Relaxed point defects in TaWSi4 (P6422)

Each is one defect in a periodic cell, named by the atoms that it adds and removes. Nearby atoms may have rearranged, and its site needn't be the most stable one. Unless it was free, the lattice is the bulk crystal's, which may come from another functional.

One Ta vacancy (Si48Ta11W12), relaxed in r2SCAN:
71
Lattice="-9.3891 0 0 4.6945 -8.1312 0 0 0 13.0562" pbc="T T T"
Si -4.626 -6.881 0.018
Si -2.347 -5.406 0
Si 2.347 -5.374 0
Ta 0 -4.066 0.002
Si -2.347 -2.757 0
Si -7.042 -2.725 0
Si -4.763 -1.25 0.018
Ta -2.347 0 0
Si -1.256 -7.493 2.063
Si -8.133 -0.638 2.063
Si 3.578 -7.478 2.18
W -3.497 -6.099 2.189
W 1.154 -6.099 2.161
Si -5.936 -4.726 2.167
Si -1.22 -4.722 2.168
Si -3.454 -3.405 2.167
Si 1.22 -3.409 2.168
W -5.892 -2.032 2.189
W -1.154 -2.033 2.161
Si -3.578 -0.653 2.18
Si -3.567 -7.5 4.335
Si 1.131 -7.476 4.342
Ta -1.171 -6.1 4.336
Si -3.484 -4.72 4.348
Si 1.212 -4.72 4.342
Si -5.905 -3.411 4.348
Si -1.212 -3.411 4.342
Ta 1.171 -2.031 4.336
Si -1.131 -0.655 4.342
Si -5.822 -0.631 4.335
Ta 3.515 -6.099 4.352
Ta -3.515 -2.032 4.352
Si -4.691 -6.833 6.527
Si -0.004 -6.833 6.53
Si -2.347 -5.37 6.528
Si 2.347 -5.364 6.528
W -4.695 -4.066 6.531
W 0 -4.066 6.525
Si -7.042 -2.762 6.528
Si -2.347 -2.768 6.528
Si -4.698 -1.299 6.527
Si 0.004 -1.299 6.53
W -7.042 0 6.528
W -2.347 0 6.528
Si -1.128 -7.5 8.722
Si 3.564 -7.476 8.714
Ta -3.523 -6.1 8.721
Ta 1.18 -6.099 8.704
Si -5.907 -4.72 8.714
Si -1.21 -4.72 8.708
Si -3.483 -3.411 8.714
Si 1.21 -3.411 8.708
Ta -5.866 -2.031 8.721
Ta -1.18 -2.032 8.704
Si -3.564 -0.655 8.714
Si -8.261 -0.631 8.722
Si 1.117 -7.478 10.876
W -5.849 -6.099 10.895
W -1.198 -6.099 10.868
Si -3.475 -4.722 10.888
Si 1.241 -4.726 10.89
Si -5.914 -3.409 10.888
Si -1.241 -3.405 10.89
W -8.191 -2.032 10.868
W -3.54 -2.033 10.895
Si -1.117 -0.653 10.876
Si -3.438 -7.493 10.994
Si -5.951 -0.638 10.994
Si -0.068 -6.881 13.038
Si 0.068 -1.25 13.038
Ta -4.695 -4.066 13.054

One W vacancy (Si48Ta12W11), relaxed in r2SCAN:
71
Lattice="-9.3891 0 0 4.6945 -8.1312 0 0 0 13.0562" pbc="T T T"
Si -0.003 -6.825 0.004
Si -2.347 -5.373 0
Si 2.347 -5.366 0
Ta -4.695 -4.066 0.001
Ta 0 -4.066 -0.001
Si -7.042 -2.758 0
Si -2.347 -2.765 0
Si 0.003 -1.306 0.004
Ta -7.042 0 0
Ta -2.347 0 0
Si -1.116 -7.5 2.185
Si 3.574 -7.479 2.18
W -3.526 -6.096 2.176
W 1.189 -6.099 2.167
Si -5.911 -4.72 2.184
Si -1.221 -4.709 2.175
Si -3.478 -3.411 2.184
Si 1.221 -3.422 2.175
W -5.863 -2.036 2.176
W -1.189 -2.032 2.167
Si -3.574 -0.652 2.18
Si -8.273 -0.631 2.185
Si 1.134 -7.468 4.344
Ta -1.184 -6.093 4.334
Ta -8.205 -2.038 4.334
Si -1.134 -0.663 4.344
Si -3.438 -7.484 4.423
Ta -5.845 -6.108 4.365
Si -3.472 -4.719 4.355
Si 1.23 -4.728 4.366
Si -5.917 -3.412 4.355
Si -1.23 -3.404 4.366
Ta -3.544 -2.023 4.365
Si -5.951 -0.647 4.423
Si -0.049 -6.874 6.505
Si -2.347 -5.402 6.528
Si 2.347 -5.362 6.528
W -4.695 -4.066 6.516
W 0 -4.066 6.541
Si -2.347 -2.769 6.528
Si -7.042 -2.729 6.528
Si 0.049 -1.257 6.505
W -2.347 0 6.528
Si -4.645 -6.874 6.551
Si -4.744 -1.257 6.551
Si -1.257 -7.484 8.633
Si -8.132 -0.647 8.633
Si 3.561 -7.468 8.712
Ta -3.51 -6.093 8.723
Ta 1.151 -6.108 8.691
Si -5.924 -4.728 8.69
Si -1.222 -4.719 8.701
Si -3.465 -3.404 8.69
Si 1.222 -3.412 8.701
Ta -5.879 -2.038 8.723
Ta -1.151 -2.023 8.691
Si -3.561 -0.663 8.712
Si -3.578 -7.5 10.871
Si 1.12 -7.479 10.876
W -1.169 -6.096 10.88
W 3.505 -6.099 10.89
Si -3.474 -4.709 10.881
Si 1.217 -4.72 10.873
Si -5.916 -3.422 10.881
Si -1.217 -3.411 10.873
W -3.505 -2.032 10.89
W 1.169 -2.036 10.88
Si -1.12 -0.652 10.876
Si -5.811 -0.631 10.871
Si -4.691 -6.825 13.052
Si -4.698 -1.306 13.052

One Si vacancy (Si47Ta12W12), relaxed in r2SCAN:
71
Lattice="-9.3891 0 0 4.6945 -8.1312 0 0 0 13.0562" pbc="T T T"
Si -4.695 -6.833 0
Si 0 -6.826 0
Si -2.346 -5.37 0.001
Ta -4.695 -4.066 0
Ta 0 -4.061 0
Si -7.046 -2.755 -0.001
Si -2.343 -2.755 0.001
Si -4.695 -1.312 0
Si 0 -1.307 0
Ta -7.044 -0.005 0.003
Si -1.132 -7.482 2.183
Si 3.577 -7.493 2.18
W -3.511 -6.105 2.164
W 1.17 -6.091 2.18
Si -5.921 -4.712 2.177
Si -1.221 -4.705 2.183
Si -3.469 -3.433 2.187
Si 1.217 -3.418 2.19
W -5.869 -2.031 2.183
W -1.181 -2.029 2.188
Si -8.264 -0.619 2.222
Si -3.567 -0.649 2.178
Si 1.119 -7.481 4.346
Ta 3.515 -6.103 4.315
Ta -3.516 -2.037 4.347
Si -5.833 -0.649 4.35
Ta -1.175 -6.093 4.353
Si -3.516 -4.758 4.371
Si 1.242 -4.723 4.382
Si -5.926 -3.413 4.357
Si -1.218 -3.417 4.364
Ta 1.161 -2.04 4.364
Si -1.111 -0.616 4.392
Si -3.629 -7.441 4.488
Si 0 -6.806 6.528
Si -2.498 -5.461 6.502
W 0 -4.089 6.528
W -4.695 -3.98 6.528
Si -7.064 -2.791 6.537
Si -2.325 -2.791 6.519
Si -4.695 -1.302 6.528
Si 0 -1.128 6.528
W -6.985 -0.026 6.531
W -2.404 -0.026 6.525
Si 2.498 -5.461 6.554
Si 3.629 -7.441 8.568
Si -1.119 -7.481 8.71
Ta -3.515 -6.103 8.741
Ta 1.175 -6.093 8.703
Si -5.873 -4.758 8.686
Si -1.242 -4.723 8.674
Si -3.463 -3.413 8.699
Si 1.218 -3.417 8.692
Ta -5.873 -2.037 8.709
Ta -1.161 -2.04 8.692
Si -8.278 -0.616 8.665
Si -3.556 -0.649 8.706
Si -1.125 -0.619 10.835
Si -3.577 -7.493 10.876
Si 1.132 -7.482 10.874
W -1.17 -6.091 10.877
W 3.511 -6.105 10.892
Si -3.468 -4.712 10.879
Si 1.221 -4.705 10.873
Si -5.92 -3.433 10.869
Si -1.217 -3.418 10.866
W -8.208 -2.029 10.869
W -3.52 -2.031 10.873
Si -5.822 -0.649 10.878
Si 2.346 -5.37 13.055
Ta -2.345 -0.005 13.053
